Relaxed structures from a DFT study of these cases:
- Nb in place of one Al atom in the top plane of the Al-terminated RuAl(100) surface
- Nb in place of one Al atom 2.8 Å below the Al-terminated RuAl(100) surface
- Nb in place of one Al atom 5.8 Å below the Al-terminated RuAl(100) surface

They can include metastable forms, forms that only their symmetry keeps from distorting, and reference structures, such as a clean host or a free molecule. Many lattices were held, and may come from another functional. Learned potentials proposed many of the starting structures, and made any amorphous part.

A slab (39 Al, 1 Nb and 32 Ru atoms), relaxed in rev-vdW-DF2 with the first 24 atoms held:
72
Lattice="8.4615 0 0 0 8.4615 0 0 0 25.5" pbc="T T F"
Al 0 0 5.5
Al 4.231 0 5.5
Al 2.115 2.115 5.5
Al 6.346 2.115 5.5
Al 0 4.231 5.5
Al 4.231 4.231 5.5
Al 2.115 6.346 5.5
Al 6.346 6.346 5.5
Ru 2.115 0 6.996
Ru 6.346 0 6.996
Ru 0 2.115 6.996
Ru 4.231 2.115 6.996
Ru 2.115 4.231 6.996
Ru 6.346 4.231 6.996
Ru 0 6.346 6.996
Ru 4.231 6.346 6.996
Al 0 0 8.492
Al 4.231 0 8.492
Al 2.115 2.115 8.492
Al 6.346 2.115 8.492
Al 0 4.231 8.492
Al 4.231 4.231 8.492
Al 2.115 6.346 8.492
Al 6.346 6.346 8.492
Ru 2.113 0 9.988
Ru 6.348 0 9.988
Ru 0 2.116 9.985
Ru 4.231 2.117 9.988
Ru 2.115 4.231 9.985
Ru 6.346 4.231 9.985
Ru 0 6.346 9.985
Ru 4.231 6.344 9.988
Al 0 0.001 11.476
Al 4.23 0.001 11.465
Al 2.114 2.117 11.477
Al 6.347 2.117 11.477
Al -0.001 4.231 11.476
Al 4.23 4.231 11.476
Al 2.114 6.346 11.477
Al 6.347 6.346 11.477
Ru 2.122 0.001 12.976
Ru 6.338 0.001 12.976
Ru 4.23 2.109 12.977
Ru 8.461 2.117 12.97
Ru 2.114 4.232 12.97
Ru 6.346 4.232 12.97
Ru 8.46 6.347 12.97
Ru 4.23 6.354 12.976
Al 0 0.001 14.414
Al 4.23 0.001 14.431
Al 2.108 2.123 14.443
Al 6.352 2.123 14.443
Al 4.23 4.232 14.414
Al 2.108 6.341 14.443
Al 6.351 6.341 14.443
Al 8.46 4.232 14.451
Ru 2.13 0.002 16.036
Ru 6.329 0.002 16.036
Ru 4.229 2.101 16.036
Ru 8.46 2.096 16.015
Ru 2.135 4.232 16.015
Ru 6.324 4.232 16.015
Ru 4.229 6.363 16.036
Ru 8.46 6.369 16.015
Al 8.46 0.002 17.294
Al 2.084 2.147 17.322
Al 6.375 2.147 17.322
Al 4.229 4.232 17.294
Al 8.46 4.232 17.259
Al 2.084 6.318 17.321
Al 6.375 6.318 17.322
Nb 4.23 0.002 17.384

A slab (39 Al, 1 Nb and 32 Ru atoms), relaxed in rev-vdW-DF2 with the first 24 atoms held:
72
Lattice="8.4615 0 0 0 8.4615 0 0 0 25.5" pbc="T T F"
Al 0 0 5.5
Al 4.231 0 5.5
Al 2.115 2.115 5.5
Al 6.346 2.115 5.5
Al 0 4.231 5.5
Al 4.231 4.231 5.5
Al 2.115 6.346 5.5
Al 6.346 6.346 5.5
Ru 2.115 0 6.996
Ru 6.346 0 6.996
Ru 0 2.115 6.996
Ru 4.231 2.115 6.996
Ru 2.115 4.231 6.996
Ru 6.346 4.231 6.996
Ru 0 6.346 6.996
Ru 4.231 6.346 6.996
Al 0 0 8.492
Al 4.231 0 8.492
Al 2.115 2.115 8.492
Al 6.346 2.115 8.492
Al 0 4.231 8.492
Al 4.231 4.231 8.492
Al 2.115 6.346 8.492
Al 6.346 6.346 8.492
Ru 2.12 0 9.991
Ru 6.341 0 9.991
Ru 0 2.12 9.985
Ru 4.231 2.11 9.991
Ru 2.111 4.231 9.985
Ru 6.351 4.231 9.985
Ru 0 6.341 9.985
Ru 4.231 6.351 9.991
Al 0 0 11.44
Al 4.231 4.231 11.44
Al 4.231 0 11.473
Al 2.106 2.126 11.475
Al 6.357 2.126 11.474
Al 0 4.231 11.494
Al 2.105 6.336 11.475
Al 6.357 6.336 11.475
Ru 2.08 0 12.967
Ru 6.382 0 12.967
Ru 0 2.105 12.985
Ru 4.231 2.152 12.967
Ru 2.126 4.231 12.985
Ru 6.337 4.231 12.985
Ru 4.231 6.311 12.967
Ru 0.001 6.356 12.985
Nb 4.231 0 14.416
Al 0 0 14.498
Al 2.106 2.125 14.484
Al 6.357 2.125 14.483
Al 0.001 4.23 14.48
Al 4.232 4.231 14.497
Al 2.106 6.336 14.483
Al 6.357 6.336 14.483
Ru 2.105 0 16.07
Ru 6.358 0 16.07
Ru 0.001 2.107 16.054
Ru 4.232 2.127 16.07
Ru 2.125 4.231 16.054
Ru 6.339 4.23 16.053
Ru 4.232 6.335 16.07
Ru 0.001 6.354 16.053
Al 0.001 -0.001 17.347
Al 4.231 0.001 17.344
Al 2.109 2.122 17.324
Al 6.354 2.122 17.324
Al 0.001 4.23 17.296
Al 4.232 4.231 17.347
Al 2.109 6.339 17.323
Al 6.354 6.339 17.323

A slab (39 Al, 1 Nb and 32 Ru atoms), relaxed in rev-vdW-DF2 with the first 24 atoms held:
72
Lattice="8.4615 0 0 0 8.4615 0 0 0 25.5" pbc="T T F"
Al 0 0 5.5
Al 4.231 0 5.5
Al 2.115 2.115 5.5
Al 6.346 2.115 5.5
Al 0 4.231 5.5
Al 4.231 4.231 5.5
Al 2.115 6.346 5.5
Al 6.346 6.346 5.5
Ru 2.115 0 6.996
Ru 6.346 0 6.996
Ru 0 2.115 6.996
Ru 4.231 2.115 6.996
Ru 2.115 4.231 6.996
Ru 6.346 4.231 6.996
Ru 0 6.346 6.996
Ru 4.231 6.346 6.996
Al 0 0 8.492
Al 4.231 0 8.492
Al 2.115 2.115 8.492
Al 6.346 2.115 8.492
Al 0 4.231 8.492
Al 4.231 4.231 8.492
Al 2.115 6.346 8.492
Al 6.346 6.346 8.492
Ru 2.139 0 9.981
Ru 6.323 0 9.981
Ru 0 2.139 9.981
Ru 4.231 2.114 9.999
Ru 2.114 4.23 9.999
Ru 6.348 4.23 9.999
Ru 0 6.323 9.981
Ru 4.231 6.347 9.999
Nb 0 0 11.501
Al 4.231 0 11.502
Al 2.128 2.128 11.502
Al 6.334 2.128 11.501
Al 0 4.231 11.502
Al 4.231 4.231 11.503
Al 2.128 6.333 11.501
Al 6.334 6.333 11.502
Ru 2.14 0 13.028
Ru 6.323 0 13.028
Ru 0 2.139 13.028
Ru 4.231 2.11 13.005
Ru 2.111 4.231 13.006
Ru 6.351 4.23 13.006
Ru 0.001 6.322 13.028
Ru 4.231 6.351 13.006
Al 0.001 0 14.502
Al 4.232 0 14.519
Al 2.125 2.125 14.498
Al 6.337 2.125 14.498
Al 0.001 4.231 14.52
Al 4.231 4.231 14.489
Al 2.125 6.337 14.499
Al 6.338 6.337 14.498
Ru 2.114 0 16.055
Ru 6.35 -0.001 16.055
Ru 0.001 2.112 16.055
Ru 4.232 2.117 16.062
Ru 2.118 4.23 16.062
Ru 6.345 4.23 16.062
Ru 0.001 6.348 16.055
Ru 4.232 6.344 16.062
Al 2.116 2.114 17.317
Al 6.348 2.114 17.316
Al 0.001 4.23 17.318
Al 4.232 4.23 17.321
Al 2.116 6.346 17.317
Al 6.348 6.346 17.316
Al 0.001 8.461 17.321
Al 4.232 8.461 17.318
